Relaxed surfaces of Y5SeTe4 (I4/m)

Miller indices refer to the conventional cell with roughly a = 9.6 Å, c = 6.1 Å. A slab's termination, or an adsorbate's site, needn't be the most stable one. Unless it was free, the lattice is the bulk crystal's, which may come from another functional.

A (001) slab with C added as an adsorbate (1 C, 3 Se, 12 Te and 15 Y atoms), relaxed in RPBE with the first 20 atoms held:
31
Lattice="9.7448 0 0 0 9.7448 0 0 0 21.4375" pbc="T T F"
Te 3.947 1.93 6.126
Te 7.814 3.947 6.126
Te 1.93 5.798 6.126
Te 5.798 7.814 6.126
Se 0 0 6.319
Y 7.012 0.94 6.594
Y 0.94 2.733 6.594
Y 8.804 7.012 6.594
Y 2.733 8.804 6.594
Y 4.872 4.872 6.75
Y 0 0 9.469
Te 6.74 0.862 9.469
Y 3.899 2.197 9.469
Te 0.862 3.005 9.469
Y 7.548 3.899 9.469
Se 4.872 4.872 9.469
Y 2.197 5.846 9.469
Te 8.883 6.74 9.469
Y 5.846 7.548 9.469
Te 3.005 8.883 9.469
C 1.945 5.917 11.964
Y 4.431 5.064 12.205
Y 7.082 0.886 12.34
Y 1.277 3.548 12.343
Y 2.738 8.304 12.348
Y 9.371 6.674 12.382
Se 0.063 9.57 12.505
Te 3.957 1.958 12.686
Te 7.874 3.892 12.724
Te 5.896 7.764 12.706
Te 2.09 5.907 14.226

A (001) slab with C added as an adsorbate (1 C, 3 Se, 12 Te and 15 Y atoms), relaxed in RPBE with the first 20 atoms held:
31
Lattice="9.7448 0 0 0 9.7448 0 0 0 21.4375" pbc="T T F"
Te 3.947 1.93 6.126
Te 7.814 3.947 6.126
Te 1.93 5.798 6.126
Te 5.798 7.814 6.126
Se 0 0 6.319
Y 7.012 0.94 6.594
Y 0.94 2.733 6.594
Y 8.804 7.012 6.594
Y 2.733 8.804 6.594
Y 4.872 4.872 6.75
Y 0 0 9.469
Te 6.74 0.862 9.469
Y 3.899 2.197 9.469
Te 0.862 3.005 9.469
Y 7.548 3.899 9.469
Se 4.872 4.872 9.469
Y 2.197 5.846 9.469
Te 8.883 6.74 9.469
Y 5.846 7.548 9.469
Te 3.005 8.883 9.469
C 7.898 4.422 11.746
Y 8.573 6.533 12.309
Y 2.584 8.587 12.33
Se 9.597 9.533 12.446
Y 6.693 0.409 12.478
Y 9.48 3.044 12.506
Te 3.785 1.71 12.626
Y 5.855 4.12 12.589
Te 1.746 5.607 12.759
Te 5.579 7.332 12.826
Te 7.392 2.409 14.646

A (001) slab (3 Se, 12 Te and 15 Y atoms), relaxed in RPBE with the first 20 atoms held:
30
Lattice="9.7448 0 0 0 9.7448 0 0 0 21.4375" pbc="T T F"
Te 3.947 1.93 6.126
Te 7.814 3.947 6.126
Te 1.93 5.798 6.126
Te 5.798 7.814 6.126
Se 0 0 6.319
Y 7.012 0.94 6.594
Y 0.94 2.733 6.594
Y 8.804 7.012 6.594
Y 2.733 8.804 6.594
Y 4.872 4.872 6.75
Y 0 0 9.469
Te 6.74 0.862 9.469
Y 3.899 2.197 9.469
Te 0.862 3.005 9.469
Y 7.548 3.899 9.469
Se 4.872 4.872 9.469
Y 2.197 5.846 9.469
Te 8.883 6.74 9.469
Y 5.846 7.548 9.469
Te 3.005 8.883 9.469
Y 4.881 4.877 12.186
Y 7.024 0.938 12.343
Y 0.946 2.733 12.341
Y 8.81 7.022 12.341
Y 2.737 8.821 12.341
Se 0.008 0.005 12.619
Te 3.955 1.937 12.817
Te 7.818 3.95 12.814
Te 1.937 5.808 12.808
Te 5.802 7.817 12.817

A (001) slab (4 Se, 16 Te and 20 Y atoms), relaxed in r2SCAN+rVV10 with the first 20 atoms held:
40
Lattice="9.6002 0 0 0 9.6002 0 0 0 24.3862" pbc="T T F"
Se 0 0 10.679
Y 6.986 0.933 10.679
Te 3.928 1.862 10.679
Y 0.933 2.615 10.679
Te 7.738 3.928 10.679
Y 4.8 4.8 10.679
Te 1.862 5.672 10.679
Y 8.667 6.986 10.679
Te 5.672 7.738 10.679
Y 2.615 8.667 10.679
Y 0 0 13.707
Te 6.662 0.872 13.707
Y 3.867 2.186 13.707
Te 0.872 2.938 13.707
Y 7.415 3.867 13.707
Se 4.8 4.8 13.707
Y 2.186 5.733 13.707
Te 8.728 6.662 13.707
Y 5.733 7.415 13.707
Te 2.938 8.728 13.707
Te 6.694 0.903 7.407
Te 0.903 2.907 7.407
Te 8.697 6.694 7.407
Te 2.907 8.697 7.407
Se 4.8 4.8 7.63
Y 3.871 2.115 7.795
Y 7.485 3.871 7.795
Y 2.115 5.729 7.795
Y 5.729 7.485 7.795
Y 0 0 7.944
Y 4.8 4.8 16.442
Y 6.915 0.929 16.591
Y 0.929 2.685 16.591
Y 8.671 6.915 16.591
Y 2.685 8.671 16.591
Se 0 0 16.757
Te 3.897 1.893 16.979
Te 7.707 3.897 16.979
Te 1.893 5.703 16.979
Te 5.703 7.707 16.979

A (310) slab (4 Se, 16 Te and 20 Y atoms), relaxed in r2SCAN+rVV10 with the first 20 atoms held:
40
Lattice="6.0575 0 0 3.0287 15.1792 0 0 0 24.9282" pbc="T T F"
Y 6.057 6.13 10.686
Te 3.029 12.116 10.844
Y 0 0 10.946
Se 3.029 0 10.946
Y 3.029 2.775 10.888
Te 6.057 9.209 10.919
Te 6.057 3.063 11.048
Te 3.029 5.97 10.973
Y 6.057 12.404 11.005
Y 3.029 9.049 11.207
Y 3.029 0.059 13.722
Te 6.057 6.045 13.88
Y 3.029 11.883 13.923
Te 3.029 3.138 13.955
Y 3.029 6.332 14.041
Se 3.029 9.108 13.982
Y 6.057 9.108 13.982
Te 3.029 15.077 14.009
Te 6.057 12.17 14.084
Y 6.057 2.977 14.242
Te 3.029 3.027 7.633
Te 6.057 0.095 7.668
Se 6.057 6.024 7.741
Te 3.029 9.116 7.668
Te 6.057 12.086 7.691
Y 6.057 8.837 8.049
Y 3.029 12.239 7.988
Y 6.057 3.21 8.128
Y 3.029 6.073 8.072
Y 6.057 15.154 8.244
Y 3.029 9.133 16.685
Y 6.057 5.898 16.8
Y 6.057 0.271 16.879
Y 3.029 3.035 16.857
Y 6.057 12.047 16.94
Se 6.057 3.084 17.187
Te 3.029 12.201 17.237
Te 3.029 6.081 17.295
Te 6.057 9.012 17.26
Te 6.057 15.171 17.26

A (110) slab (2 Se, 8 Te and 10 Y atoms), relaxed in r2SCAN+rVV10:
20
Lattice="6.0575 0 0 3.0287 6.7883 0 0 0 27.4762" pbc="T T F"
Te 6.057 1.42 7.394
Y 3.029 1.45 8.037
Te 3.029 4.274 8.77
Y 6.057 3.933 9.228
Y 6.057 0.138 10.253
Se 6.057 6.678 10.283
Y 3.029 2.525 11.422
Te 6.057 2.674 11.92
Y 6.057 5.614 12.826
Te 3.029 5.335 13.016
Te 3.029 1.454 14.46
Y 6.057 1.174 14.65
Te 6.057 4.114 15.556
Y 3.029 4.263 16.054
Se 6.057 0.111 17.193
Y 6.057 6.65 17.223
Y 6.057 2.856 18.248
Te 3.029 2.515 18.707
Y 3.029 5.338 19.439
Te 6.057 5.368 20.082

A (100) slab (3 Se, 12 Te and 15 Y atoms), relaxed in r2SCAN+rVV10 with the first 10 atoms held:
30
Lattice="6.0575 0 0 0 9.6002 0 0 0 28.7713" pbc="T T F"
Te 3.029 3.928 12.45
Y 0 3.867 12.773
Y 3.029 0.933 13.202
Te 0 0.872 13.526
Y 0 7.415 14.455
Te 3.029 7.738 14.516
Se 0 4.8 15.388
Y 3.029 4.8 15.388
Te 3.029 1.862 16.26
Y 0 2.186 16.321
Te 0 8.704 7.462
Y 3.029 8.49 8.113
Te 3.029 5.532 8.399
Y 0 5.941 8.821
Te 0 2.918 9.572
Y 3.029 2.727 9.779
Y 0 9.595 10.473
Se 3.029 0.024 10.601
Y 3.029 6.894 11.332
Te 0 6.717 11.611
Te 0 8.741 17.145
Y 3.029 8.657 17.596
Y 0 5.812 18.152
Te 3.029 5.679 18.275
Y 3.029 2.715 19.054
Te 0 2.984 19.448
Y 0 9.559 19.943
Se 3.029 0.237 20.295
Y 3.029 7.18 20.804
Te 0 6.809 21.287
